Relaxed point defects in Ca2MoO5 (C2)

Each is one defect in a periodic cell, named by the atoms that it adds and removes. Nearby atoms may have rearranged, and its site needn't be the most stable one. Unless it was free, the lattice is the bulk crystal's, which may come from another functional.

One interstitial Al atom (AlCa16Mo8O40, charge +2, atomic moments summing to 0.9 μB), loosely relaxed in r2SCAN:
65
Lattice="-10.4136 0 0.0113 3.639 -8.6789 -5.3259 -3.639 -8.6789 5.3259" pbc="T T T"
O -5.09 -8.788 -4.575
Ca -4.583 -6.513 -3.975
Ca -4.539 -10.937 -3.923
Ca 0.468 -8.504 -3.92
O -2.233 -6.69 -3.675
O -1.955 -11.145 -3.613
O -7.598 -9.189 -3.57
O 0.717 -4.363 -1.788
O -4.473 -10.895 -1.719
O 0.67 -8.569 -1.68
O -4.595 -6.624 -1.727
O 0.652 -13.354 -1.599
Ca -7.449 -8.608 -1.355
Ca -2.313 -6.538 -1.42
Ca -7.453 -4.362 -1.388
Ca -2.204 -15.143 -1.347
Ca -7.459 -12.993 -1.303
Ca -2.173 -10.803 -1.338
O -6.976 -15.192 -0.68
O -1.756 -12.975 -0.677
O -6.972 -10.792 -0.713
O -1.722 -8.638 -0.656
O -7.011 -6.483 -0.647
O -1.805 -4.468 -0.589
O -6.891 -2.189 -0.631
Mo 0.02 -17.156 -0.076
O 0.047 -10.955 -0.08
Mo -5.215 -10.506 -0.057
Mo -0.031 -4.281 -0.094
O -0.173 -2.282 -0.113
Mo -5.218 -14.851 -0.011
O -5.259 -13.088 -0.032
Mo -10.41 -12.727 0.03
O -5.238 -8.735 -0.044
Mo -10.405 -8.287 0.045
Mo -5.233 -6.252 -0.017
O -5.205 -4.466 -0.023
Mo -5.175 -2.036 -0.012
O -5.113 -0.278 0.025
O -10.424 -6.486 0.112
O -10.448 -15.426 0.211
O -3.478 -6.542 0.634
O -3.452 -15.085 0.657
O -8.653 -12.989 0.733
O -3.464 -10.778 0.656
O -8.672 -8.651 0.692
O -8.763 -4.371 0.768
O -3.029 -2.137 0.811
Ca -2.989 -12.926 1.319
Ca -2.969 -8.648 1.338
Al -1.301 -2.127 1.304
Ca -8.174 -10.825 1.375
Ca -8.147 -6.495 1.426
Ca -3.165 -4.427 1.491
O -5.892 -10.92 1.628
O -11.097 -13.095 1.703
O -11.084 -8.719 1.731
O -5.866 -6.59 1.708
O -11.351 -3.732 1.889
O -2.908 -8.644 3.614
O -8.004 -11.108 3.729
O -8.173 -6.66 3.666
Ca -5.744 -10.9 3.817
Ca -10.983 -8.654 3.98
O -5.384 -8.685 4.667

One interstitial Al atom (AlCa16Mo8O40, charge +3), loosely relaxed in HSE06:
65
Lattice="-10.4136 0 0.0113 3.639 -8.6789 -5.3259 -3.639 -8.6789 5.3259" pbc="T T T"
O -5.119 -8.811 -4.571
Ca -4.577 -6.51 -3.977
Ca -4.504 -10.93 -3.885
Ca 0.474 -8.503 -3.909
O -2.238 -6.685 -3.686
O -1.947 -11.135 -3.622
O -7.594 -9.24 -3.587
O -4.464 -10.894 -1.697
O 0.657 -8.447 -1.654
O -4.635 -6.631 -1.719
O 0.705 -4.287 -1.722
O 0.664 -13.311 -1.6
Ca -7.458 -8.612 -1.359
Ca -2.369 -6.596 -1.441
Ca -7.333 -4.368 -1.43
Ca -2.213 -15.15 -1.339
Ca -7.461 -12.998 -1.314
Ca -2.17 -10.796 -1.327
O -6.963 -15.186 -0.68
O -1.735 -12.976 -0.682
O -6.951 -10.801 -0.722
O -1.687 -8.628 -0.635
O -7.017 -6.48 -0.63
O -1.721 -4.545 -0.608
O -6.895 -2.192 -0.617
Mo 0.023 -17.139 -0.069
O 0.057 -10.963 -0.089
Mo -5.22 -10.496 -0.057
Mo 0.002 -4.264 -0.132
O -0.179 -2.363 -0.145
Mo -5.22 -14.851 -0.007
O -5.255 -13.109 -0.029
Mo -10.405 -12.707 0.021
O -5.247 -8.749 -0.045
Mo -5.242 -6.264 -0.01
O -5.216 -4.498 -0.018
Mo -5.187 -2.029 -0.009
O -5.103 -0.3 0.024
Mo -10.406 -8.215 0.061
O -10.453 -15.436 0.216
O -10.418 -6.408 0.162
O -3.495 -6.55 0.618
O -3.464 -15.082 0.675
O -8.678 -12.991 0.73
O -3.48 -10.773 0.664
O -8.709 -8.643 0.687
O -8.821 -4.396 0.783
O -3.029 -2.173 0.795
Ca -2.982 -12.919 1.262
Ca -2.97 -8.648 1.35
Al -1.319 -2.165 1.283
Ca -8.171 -10.825 1.36
Ca -8.12 -6.524 1.458
Ca -3.19 -4.451 1.505
O -5.895 -10.906 1.617
O -11.122 -13.051 1.69
O -11.077 -8.657 1.715
O -5.854 -6.592 1.705
O -11.316 -3.78 1.807
O -2.915 -8.643 3.636
O -8.026 -11.123 3.745
O -8.169 -6.662 3.692
Ca -5.791 -10.874 3.796
Ca -10.993 -8.637 3.971
O -5.357 -8.708 4.687

One interstitial Al atom (AlCa16Mo8O40, charge +2, atomic moments summing to 0.9 μB), loosely relaxed in HSE06:
65
Lattice="-10.4136 0 0.0113 3.639 -8.6789 -5.3259 -3.639 -8.6789 5.3259" pbc="T T T"
O -5.11 -8.802 -4.586
Ca -4.577 -6.517 -3.97
Ca -4.543 -10.934 -3.906
Ca 0.478 -8.505 -3.91
O -2.233 -6.666 -3.681
O -1.945 -11.129 -3.624
O -7.605 -9.193 -3.58
O 0.717 -4.367 -1.782
O -4.473 -10.89 -1.704
O 0.661 -8.557 -1.661
O -4.595 -6.613 -1.712
O 0.652 -13.353 -1.588
Ca -2.217 -15.144 -1.352
Ca -2.319 -6.549 -1.417
Ca -7.455 -4.376 -1.404
Ca -7.467 -12.995 -1.303
Ca -2.179 -10.81 -1.333
Ca -7.462 -8.621 -1.35
O -6.964 -15.196 -0.678
O -1.742 -12.98 -0.672
O -6.948 -10.8 -0.705
O -1.706 -8.638 -0.652
O -6.993 -6.491 -0.645
O -1.768 -4.481 -0.581
O -6.888 -2.186 -0.626
Mo 0.017 -17.156 -0.083
O 0.054 -10.976 -0.092
Mo -5.212 -10.499 -0.053
Mo -0.017 -4.254 -0.104
O -0.171 -2.284 -0.124
Mo -5.22 -14.849 -0.012
O -5.258 -13.108 -0.033
Mo -10.409 -12.723 0.026
O -5.235 -8.753 -0.04
Mo -10.406 -8.271 0.047
Mo -5.23 -6.236 -0.017
O -5.203 -4.477 -0.022
Mo -5.186 -2.021 -0.012
O -5.117 -0.287 0.026
O -10.421 -6.495 0.116
O -10.455 -15.452 0.217
O -3.492 -6.54 0.634
O -3.467 -15.092 0.655
O -8.665 -12.993 0.728
O -3.476 -10.782 0.66
O -8.694 -8.654 0.696
O -8.782 -4.372 0.767
O -3.029 -2.136 0.804
Ca -2.981 -12.932 1.319
Ca -2.965 -8.649 1.335
Al -1.304 -2.135 1.289
Ca -8.164 -10.832 1.373
Ca -8.137 -6.505 1.428
Ca -3.153 -4.424 1.5
O -5.886 -10.905 1.624
O -11.095 -13.072 1.69
O -11.084 -8.717 1.71
O -5.863 -6.564 1.696
O -11.347 -3.725 1.888
O -2.916 -8.629 3.619
O -8.008 -11.097 3.748
O -8.18 -6.646 3.673
Ca -5.755 -10.902 3.813
Ca -11.002 -8.644 3.962
O -5.365 -8.692 4.665

One interstitial Al atom (AlCa16Mo8O40, charge +1, atomic moments summing to 1.8 μB), loosely relaxed in HSE06:
65
Lattice="-10.4136 0 0.0113 3.639 -8.6789 -5.3259 -3.639 -8.6789 5.3259" pbc="T T T"
O -5.119 -8.774 -4.534
Al 2.366 -10.803 -4.013
Ca 0.365 -8.569 -3.952
Ca -4.574 -6.516 -3.957
Ca -4.491 -10.927 -3.931
O -2.011 -11.147 -3.587
O -7.587 -9.177 -3.573
O -2.244 -6.634 -3.646
O 0.712 -4.375 -1.774
O -4.498 -10.888 -1.688
O 0.635 -8.583 -1.664
O -4.596 -6.625 -1.694
O 0.647 -13.321 -1.588
Ca -7.483 -8.618 -1.357
Ca -2.32 -6.542 -1.389
Ca -7.446 -4.328 -1.389
Ca -2.231 -15.159 -1.33
Ca -7.463 -12.993 -1.288
Ca -2.197 -10.816 -1.341
O -6.98 -15.185 -0.66
O -1.752 -12.989 -0.663
O -6.958 -10.795 -0.683
O -1.726 -8.642 -0.634
O -6.999 -6.491 -0.637
O -1.771 -4.477 -0.567
O -6.998 -2.199 -0.631
Mo 0.033 -17.143 -0.069
O 0.034 -10.973 -0.072
Mo -0.013 -4.248 -0.091
O -0.156 -2.285 -0.111
Mo -5.232 -14.883 -0.001
O -5.257 -13.138 -0.021
Mo -10.419 -12.72 0.035
Mo -5.218 -10.491 -0.038
O -5.241 -8.742 -0.021
Mo -10.416 -8.286 0.049
Mo -5.238 -6.246 -0.002
O -5.214 -4.491 -0.015
Mo -5.196 -2.094 -0.003
O -5.192 -0.243 0.022
O -10.431 -6.508 0.11
O -10.446 -15.43 0.206
O -3.473 -15.112 0.665
O -8.676 -12.991 0.736
O -3.48 -10.783 0.67
O -8.693 -8.655 0.688
O -3.497 -6.539 0.659
O -8.797 -4.391 0.789
O -2.974 -2.137 0.833
Ca -3 -12.949 1.327
Ca -8.17 -10.83 1.407
Ca -2.949 -8.654 1.371
Ca -8.144 -6.513 1.431
Ca -3.171 -4.38 1.496
O -5.879 -10.908 1.64
O -11.107 -13.077 1.695
O -11.069 -8.719 1.719
O -5.871 -6.578 1.711
O -11.329 -3.722 1.906
O -2.881 -8.64 3.648
O -8.027 -11.098 3.707
O -8.184 -6.63 3.668
Ca -5.797 -10.895 3.85
Ca -10.901 -8.701 4.025
O -5.35 -8.688 4.666

One interstitial Al atom (AlCa16Mo8O40, atomic moments summing to 2.8 μB), loosely relaxed in HSE06:
65
Lattice="-10.4136 0 0.0113 3.639 -8.6789 -5.3259 -3.639 -8.6789 5.3259" pbc="T T T"
O -5.099 -8.763 -4.543
Ca 0.413 -8.589 -3.937
Ca -4.574 -6.514 -3.945
O -1.989 -11.119 -3.586
O -7.558 -9.216 -3.574
O -2.246 -6.628 -3.642
O 0.683 -4.529 -1.776
O -4.5 -10.894 -1.692
O 0.638 -8.67 -1.669
O -4.574 -6.588 -1.688
O 0.639 -13.312 -1.568
Ca -2.281 -6.541 -1.36
Ca -7.482 -4.295 -1.372
Ca -7.464 -12.998 -1.268
Ca -2.202 -10.748 -1.338
Ca -7.485 -8.612 -1.329
O -6.994 -15.194 -0.656
O -1.752 -12.979 -0.659
O -6.952 -10.806 -0.682
O -1.855 -8.594 -0.662
O -6.988 -6.453 -0.679
O -1.817 -4.418 -0.557
O -6.986 -2.168 -0.629
Mo 0.039 -17.161 -0.072
O 0.03 -10.928 -0.083
Mo -0.034 -4.442 -0.08
O -0.128 -2.328 -0.123
Mo -5.231 -14.921 -0.002
O -5.246 -13.171 -0.025
Mo -10.427 -12.68 0.043
Mo -5.215 -10.498 -0.036
O -5.235 -8.752 -0.013
Mo -10.415 -8.406 0.047
Mo -5.244 -6.198 -0.011
O -5.221 -4.441 -0.032
Mo -5.188 -2.054 -0.001
O -5.188 -0.198 0.036
O -10.452 -6.476 0.132
O -10.457 -15.45 0.227
O -3.462 -15.135 0.657
O -3.482 -10.8 0.677
O -8.559 -8.609 0.71
O -3.521 -6.492 0.689
O -8.695 -12.97 0.754
O -8.771 -4.338 0.758
O -2.95 -2.134 0.842
Ca -3.012 -12.967 1.326
Ca -2.948 -8.634 1.326
Al -1.226 -2.174 1.283
Ca -8.165 -10.755 1.411
Ca -8.199 -6.516 1.391
Ca -8.171 -2.239 1.38
Ca -3.175 -4.351 1.506
O -5.874 -10.935 1.64
O -11.122 -13.031 1.705
O -11.067 -8.832 1.716
O -5.907 -6.52 1.695
O -11.329 -3.774 1.921
O -2.882 -8.629 3.637
O -8.01 -11.044 3.716
O -8.197 -6.648 3.656
Ca -5.756 -10.922 3.858
Ca -10.909 -8.693 3.999
Ca -5.882 -6.484 3.976
O -5.347 -8.694 4.662

One interstitial Al atom (AlCa16Mo8O40, charge -1), loosely relaxed in HSE06:
65
Lattice="-10.4136 0 0.0113 3.639 -8.6789 -5.3259 -3.639 -8.6789 5.3259" pbc="T T T"
O -1.574 -8.703 -5.302
O -5.091 -8.749 -4.539
Ca 0.394 -8.633 -3.973
Ca -4.57 -6.515 -3.969
O -2.009 -11.028 -3.591
O -7.503 -9.25 -3.562
O -2.261 -6.748 -3.615
O 0.626 -4.456 -1.751
O -4.517 -10.927 -1.703
O 0.642 -8.524 -1.684
O -4.584 -6.56 -1.694
O 0.677 -13.162 -1.588
Ca -2.225 -10.727 -1.366
Ca -2.296 -6.547 -1.368
Ca -7.429 -4.215 -1.361
Ca -7.387 -13.041 -1.261
Ca -7.474 -8.595 -1.338
O -7.061 -15.202 -0.663
O -1.727 -12.962 -0.695
O -6.955 -10.824 -0.69
O -1.892 -8.61 -0.662
O -6.988 -6.425 -0.696
O -7.042 -2.122 -0.652
O -1.874 -4.426 -0.57
Mo -10.359 -17.185 -0.067
O 0.016 -10.829 -0.068
Mo -5.217 -10.515 -0.051
Mo -0.007 -4.539 -0.114
O -0.086 -2.338 -0.137
Mo -5.227 -15.185 -0.003
O -5.23 -13.38 -0.031
Mo -10.424 -12.592 0.035
O -5.241 -8.768 -0.023
Mo -10.417 -8.378 0.039
Mo -5.247 -6.155 -0.019
O -5.211 -4.388 -0.041
Mo -5.167 -2.011 -0.001
O -10.465 -6.418 0.116
O -10.452 -15.465 0.199
O -3.391 -15.17 0.665
O -3.481 -10.812 0.655
O -8.522 -8.623 0.685
O -3.525 -6.492 0.687
O -8.668 -4.374 0.717
O -8.721 -12.94 0.766
O -2.872 -2.15 0.882
Ca -3.081 -13.016 1.225
Ca -2.965 -8.63 1.315
Ca -8.18 -2.259 1.323
Al -1.154 -2.205 1.267
Ca -8.142 -10.727 1.416
Ca -8.178 -6.524 1.396
Ca -3.178 -4.326 1.452
O -5.855 -10.981 1.626
O -11.168 -12.948 1.684
O -11.075 -8.699 1.715
O -5.895 -6.498 1.688
O -11.209 -3.848 1.834
O -2.883 -8.661 3.624
O -8.174 -6.791 3.628
O -7.997 -10.934 3.696
Ca -5.743 -10.966 3.872
Ca -10.885 -8.693 4.007
Ca -5.882 -6.51 3.993
O -5.34 -8.717 4.668

One interstitial Al atom (AlCa16Mo8O40, charge -2, atomic moments summing to 0.9 μB), relaxed in HSE06:
65
Lattice="-10.4136 0 0.0113 3.639 -8.6789 -5.3259 -3.639 -8.6789 5.3259" pbc="T T T"
O -5.1 -8.766 -4.558
Ca -4.541 -6.516 -3.979
Ca 0.426 -8.522 -3.934
O -2 -11.085 -3.603
O -7.578 -9.16 -3.562
O -2.231 -6.717 -3.63
O 0.645 -4.492 -1.815
O -4.498 -10.9 -1.719
O 0.651 -8.69 -1.672
O -4.549 -6.584 -1.685
O 0.67 -13.287 -1.575
Ca -2.202 -10.743 -1.358
Ca -2.218 -6.493 -1.351
Ca -7.534 -4.293 -1.377
Ca -7.477 -8.619 -1.314
Ca -7.371 -13.024 -1.237
O -7.119 -15.175 -0.678
O -1.731 -12.952 -0.71
O -6.96 -10.802 -0.681
O -1.865 -8.598 -0.676
O -6.963 -6.458 -0.715
O -6.969 -2.143 -0.666
O -1.921 -4.387 -0.559
Mo 0.04 -17.184 -0.101
O 0.036 -10.915 -0.091
Mo -0.018 -4.393 -0.083
O -0.114 -2.213 -0.103
Mo -5.224 -15.059 -0.016
O -5.232 -13.187 -0.043
Mo -10.422 -12.672 0.025
Mo -5.208 -10.559 -0.047
O -5.226 -8.807 -0.018
Mo -10.411 -8.427 0.044
Mo -5.234 -6.174 -0.024
O -5.203 -4.418 -0.04
Mo -5.184 -2.022 -0.01
O -5.186 -0.166 0.03
O -10.449 -6.53 0.136
O -10.45 -15.468 0.2
O -3.328 -15.117 0.641
O -3.463 -10.8 0.654
O -8.541 -8.621 0.713
O -3.53 -6.505 0.699
O -8.636 -4.341 0.74
O -8.699 -12.951 0.771
O -2.953 -2.094 0.862
Ca -3.097 -13.008 1.27
Ca -2.954 -8.648 1.3
Ca -8.183 -2.262 1.339
Al -1.222 -2.127 1.291
Ca -8.152 -10.754 1.406
Ca -8.224 -6.492 1.371
Ca -3.108 -4.348 1.463
O -5.863 -10.956 1.642
O -11.138 -13.023 1.672
O -11.077 -8.869 1.711
O -5.912 -6.517 1.667
O -11.291 -3.715 1.936
O -2.872 -8.635 3.606
O -8.195 -6.751 3.623
O -7.998 -10.998 3.708
Ca -5.738 -10.973 3.871
Ca -10.909 -8.634 3.984
Ca -5.901 -6.479 3.98
O -5.339 -8.697 4.621

One interstitial Al atom (AlCa16Mo8O40, charge -3, atomic moments summing to 3.7 μB), loosely relaxed in HSE06:
65
Lattice="-10.4136 0 0.0113 3.639 -8.6789 -5.3259 -3.639 -8.6789 5.3259" pbc="T T T"
O -4.942 -8.709 -4.569
Ca 0.437 -8.607 -4.036
Ca -4.583 -6.5 -3.956
Ca -4.519 -10.842 -3.948
O -1.99 -11.081 -3.569
O -2.241 -6.613 -3.648
O -7.575 -9.267 -3.539
O 0.716 -4.497 -1.784
O -4.468 -10.84 -1.679
O 0.62 -8.648 -1.711
O -4.565 -6.642 -1.696
O 0.607 -13.438 -1.565
Ca -2.196 -15.148 -1.339
Ca -2.122 -10.788 -1.29
Ca -7.502 -8.548 -1.346
Ca -2.285 -6.542 -1.322
Ca -7.416 -4.33 -1.346
Ca -7.501 -12.986 -1.244
O -6.972 -15.176 -0.682
O -1.879 -12.943 -0.682
O -6.923 -10.772 -0.724
O -1.861 -8.611 -0.651
O -7.106 -6.421 -0.695
O -1.788 -4.38 -0.612
O -6.996 -2.191 -0.637
O 0.046 -10.913 -0.082
Mo -0.025 -4.449 -0.097
O -0.13 -2.321 -0.098
Mo -10.389 -17.179 -0.007
Mo -5.224 -14.903 -0.012
O -5.24 -13.155 -0.029
Mo -5.208 -10.446 -0.038
O -5.236 -8.694 -0.01
Mo -10.417 -8.472 0.03
Mo -5.24 -6.298 -0.003
O -5.234 -4.42 -0.022
Mo -5.194 -2.132 -0.017
O -5.182 -0.249 0.011
Mo -10.433 -12.8 0.055
O -10.448 -6.495 0.1
O -10.494 -15.458 0.369
O -3.47 -15.126 0.666
O -3.501 -10.757 0.713
O -8.551 -8.624 0.686
O -3.386 -6.455 0.718
O -8.567 -12.943 0.764
O -8.807 -4.311 0.82
O -2.958 -2.162 0.829
Ca -2.99 -12.95 1.304
Al -1.245 -2.209 1.287
Ca -8.236 -10.796 1.356
Ca -2.936 -8.565 1.381
Ca -8.194 -6.522 1.355
Ca -3.262 -4.383 1.489
O -5.902 -10.892 1.618
O -11.125 -13.069 1.729
O -11.044 -8.797 1.734
O -5.899 -6.599 1.706
O -11.379 -3.805 1.932
O -2.897 -8.729 3.64
O -8.178 -6.619 3.65
O -8.001 -11.042 3.688
Ca -5.747 -10.803 3.845
Ca -10.981 -8.702 4.072
O -5.444 -8.642 4.591

One interstitial Co atom (Ca16CoMo8O40, charge +3, atomic moments summing to 3.8 μB), loosely relaxed in r2SCAN:
65
Lattice="-10.4136 0 0.0113 3.639 -8.6789 -5.3259 -3.639 -8.6789 5.3259" pbc="T T T"
O -5.161 -8.815 -4.476
Ca -4.561 -10.934 -3.874
Ca 0.372 -8.469 -3.936
Ca -4.585 -6.59 -3.949
O -2.207 -6.733 -3.666
O -2.223 -11.084 -3.624
O -7.707 -9.429 -3.522
Co 1.608 -10.75 -2.865
O 0.893 -12.079 -1.883
O -4.504 -11.024 -1.66
O 0.721 -9.072 -1.722
O -4.554 -6.632 -1.697
O 0.678 -4.467 -1.712
Ca -7.321 -12.959 -1.4
Ca -2.181 -10.844 -1.403
Ca -2.234 -6.55 -1.386
Ca -7.362 -8.615 -1.333
Ca -7.452 -4.353 -1.288
O -1.451 -13.073 -0.853
O -7.016 -15.186 -0.675
O -6.959 -10.813 -0.659
O -1.728 -8.715 -0.701
O -6.99 -6.491 -0.668
O -1.767 -4.381 -0.672
O -6.972 -2.179 -0.638
O 0.012 -2.21 -0.302
O 0.031 -6.709 -0.104
Mo -0.036 -3.968 -0.093
Mo -0.054 -17.238 0.016
Mo -5.258 -14.884 -0.02
O -5.29 -13.113 0.02
Mo -5.176 -10.562 0.004
O -5.168 -8.793 -0.031
Mo -10.404 -8.47 0.028
Mo -5.218 -6.279 0.007
O -5.209 -4.499 0.039
Mo -5.238 -1.976 0.029
O -5.22 -0.205 0.003
Mo -10.433 -12.574 0.168
O -10.459 -10.83 0.288
O -10.519 -15.509 0.352
O -8.719 -13.088 0.522
O -3.45 -15.058 0.626
O -3.401 -10.845 0.653
O -8.63 -8.706 0.666
O -3.448 -6.552 0.669
O -8.795 -4.371 0.723
O -3.356 -2.123 0.848
Ca -3.081 -4.414 1.311
Ca -3.097 -12.96 1.4
Ca -8.098 -10.816 1.415
Ca -2.975 -8.674 1.352
Ca -8.207 -6.54 1.371
O -5.827 -10.928 1.714
O -11.086 -8.667 1.729
O -5.892 -6.692 1.691
O -11.23 -3.883 1.7
O -11.149 -12.963 1.751
O -8.21 -6.628 3.641
O -8.125 -11.084 3.725
O -2.997 -8.589 3.684
Ca -5.889 -10.828 3.982
Ca -11.047 -8.676 3.999
Ca -5.891 -6.559 3.954
O -5.475 -8.702 4.772

One interstitial Co atom (Ca16CoMo8O40, charge +1, atomic moments summing to 2 μB), loosely relaxed in r2SCAN:
65
Lattice="-10.4136 0 0.0113 3.639 -8.6789 -5.3259 -3.639 -8.6789 5.3259" pbc="T T T"
O -5.043 -8.733 -4.614
Ca -4.442 -10.875 -3.904
Ca 0.609 -8.659 -3.933
Ca -4.548 -6.515 -3.939
Co -7.398 -10.969 -3.73
O -2.174 -10.977 -3.599
O -7.468 -9.134 -3.608
O -2.238 -6.658 -3.62
O 0.719 -4.468 -1.756
O -4.493 -10.958 -1.657
O 0.708 -8.622 -1.678
O -4.538 -6.62 -1.686
O 0.69 -13.272 -1.633
Ca -2.243 -6.502 -1.376
Ca -7.387 -4.317 -1.381
Ca -7.415 -13.029 -1.264
Ca -2.189 -10.814 -1.333
Ca -7.407 -8.631 -1.337
O -6.959 -15.21 -0.652
O -1.746 -13.005 -0.681
O -6.96 -10.822 -0.674
O -1.717 -8.639 -0.672
O -6.966 -6.481 -0.658
O -1.743 -4.378 -0.615
O -6.948 -2.171 -0.639
O 0.026 -2.239 -0.316
Mo 0.047 -17.105 -0.07
O 0.044 -10.964 -0.073
Mo 0.029 -4.086 -0.106
Mo -5.192 -14.926 0.025
O -5.205 -13.155 0.025
Mo -10.4 -12.733 0.023
Mo -5.198 -10.553 0.01
O -5.204 -8.781 0.012
Mo -10.389 -8.319 0.041
Mo -5.201 -6.219 0.011
O -5.196 -4.446 0.004
Mo -5.182 -1.903 0.013
O -5.18 -0.129 0.023
O -10.418 -6.539 0.121
O -10.439 -15.37 0.201
O -3.429 -15.188 0.688
O -8.652 -13.011 0.736
O -3.437 -10.814 0.706
O -8.639 -8.643 0.695
O -3.44 -6.498 0.673
O -8.697 -4.335 0.692
O -3.414 -2.185 0.673
Ca -2.983 -12.987 1.325
Ca -2.962 -8.645 1.327
Ca -8.192 -10.82 1.372
Ca -8.158 -6.479 1.403
Ca -3.044 -4.344 1.441
O -11.101 -13.086 1.702
O -5.884 -10.97 1.693
O -11.071 -8.795 1.705
O -5.866 -6.601 1.711
O -11.138 -4.105 1.82
O -8.167 -10.945 3.636
O -2.91 -8.575 3.597
O -8.159 -6.633 3.654
Ca -5.876 -10.854 3.936
Ca -10.991 -8.668 3.96
Ca -5.855 -6.49 3.974
O -5.366 -8.684 4.683

One interstitial Co atom (Ca16CoMo8O40, charge -1), loosely relaxed in r2SCAN:
65
Lattice="-10.4136 0 0.0113 3.639 -8.6789 -5.3259 -3.639 -8.6789 5.3259" pbc="T T T"
O -5.021 -8.693 -4.63
Ca 0.61 -8.693 -3.97
Ca -4.565 -6.501 -3.962
Co -7.396 -11.05 -3.854
Ca -4.568 -10.882 -3.927
O -7.467 -9.197 -3.675
O -2.259 -10.964 -3.611
O -2.26 -6.626 -3.635
O 0.704 -4.467 -1.768
O -4.531 -10.93 -1.655
O 0.678 -8.612 -1.704
O -4.527 -6.611 -1.705
O 0.649 -13.289 -1.639
Ca -7.448 -8.721 -1.388
Ca -2.224 -6.484 -1.376
Ca -7.486 -4.336 -1.36
Ca -7.436 -12.96 -1.297
Ca -2.24 -10.829 -1.344
O -6.972 -15.177 -0.678
O -1.782 -13.007 -0.675
O -1.748 -8.659 -0.679
O -6.969 -6.543 -0.699
O -6.992 -2.167 -0.667
O -6.969 -10.824 -0.6
O -1.796 -4.383 -0.647
O 0.06 -2.204 -0.426
O 0.022 -10.962 -0.114
Mo -0.004 -17.096 -0.012
Mo -5.208 -14.908 0.004
O -5.207 -13.138 0.012
Mo -0.015 -12.735 0.001
Mo -5.205 -10.532 0.035
O -5.214 -8.757 0.04
Mo -10.417 -8.363 0.035
Mo -5.221 -6.228 -0.012
O -5.239 -4.458 -0.023
Mo -0.012 -4.038 -0.032
Mo -5.243 -1.888 0.007
O -5.227 -0.108 0.019
O -10.449 -6.595 0.148
O -10.494 -15.337 0.267
O -3.455 -15.196 0.678
O -8.67 -13 0.725
O -3.43 -10.81 0.714
O -8.657 -8.68 0.675
O -3.462 -6.502 0.666
O -8.664 -4.367 0.687
O -3.491 -2.19 0.694
Ca -3.014 -12.983 1.376
Ca -8.181 -10.835 1.404
Ca -2.986 -8.644 1.363
Ca -8.187 -6.488 1.366
Ca -3.013 -4.318 1.411
O -11.108 -13.034 1.706
O -5.872 -10.962 1.742
O -11.09 -8.844 1.706
O -5.897 -6.578 1.696
O -11.166 -4.186 1.833
O -8.188 -10.931 3.645
O -2.949 -8.498 3.605
O -8.168 -6.614 3.631
Ca -5.861 -10.859 3.982
Ca -11.079 -8.656 3.977
Ca -5.861 -6.491 3.965
O -5.423 -8.658 4.644

One interstitial Co atom (Ca16CoMo8O40, atomic moments summing to 1 μB), loosely relaxed in r2SCAN:
65
Lattice="-10.4136 0 0.0113 3.639 -8.6789 -5.3259 -3.639 -8.6789 5.3259" pbc="T T T"
O -5.016 -8.728 -4.625
Ca -4.47 -10.904 -3.948
Ca 0.627 -8.65 -3.942
Ca -4.542 -6.532 -3.942
Co -7.391 -11.036 -3.728
O -2.189 -10.964 -3.613
O -7.481 -9.15 -3.6
O -2.226 -6.64 -3.623
O -4.502 -10.944 -1.668
O 0.702 -8.592 -1.678
O -4.524 -6.615 -1.691
O 0.713 -4.531 -1.744
O 0.676 -13.313 -1.625
Ca -2.228 -6.446 -1.365
Ca -7.426 -13.04 -1.26
Ca -2.198 -10.808 -1.349
Ca -7.419 -8.641 -1.344
Ca -7.414 -4.308 -1.344
O -6.951 -15.208 -0.654
O -1.755 -13.001 -0.676
O -6.97 -10.83 -0.677
O -1.725 -8.627 -0.673
O -6.956 -6.493 -0.673
O -6.927 -2.15 -0.666
O -1.856 -4.333 -0.626
O 0.029 -2.234 -0.298
O 0.056 -10.964 -0.101
Mo 0.019 -4.165 -0.081
Mo -10.38 -17.15 -0.034
Mo -5.18 -14.92 0.017
O -5.2 -13.149 0.012
Mo -10.407 -12.734 0.02
Mo -5.203 -10.55 0.001
O -5.213 -8.778 0.012
Mo -10.397 -8.307 0.042
Mo -5.198 -6.214 0.002
O -5.191 -4.444 -0.005
Mo -5.167 -1.875 0.005
O -5.174 -0.101 0.023
O -10.437 -6.521 0.144
O -10.461 -15.407 0.235
O -3.418 -15.173 0.688
O -8.656 -13.015 0.739
O -3.436 -10.814 0.695
O -8.641 -8.632 0.695
O -3.443 -6.502 0.676
O -8.584 -4.319 0.704
O -3.421 -2.154 0.697
Ca -2.986 -12.983 1.347
Ca -2.973 -8.647 1.335
Ca -8.187 -10.815 1.38
Ca -8.155 -6.437 1.395
Ca -3.023 -4.332 1.409
O -11.103 -13.06 1.705
O -5.879 -10.979 1.684
O -11.076 -8.818 1.698
O -5.864 -6.59 1.705
O -11.135 -4.186 1.842
O -8.137 -10.924 3.64
O -2.919 -8.555 3.594
O -8.142 -6.63 3.654
Ca -5.823 -10.879 3.962
Ca -11.026 -8.668 3.967
Ca -5.83 -6.499 3.97
O -5.39 -8.675 4.673
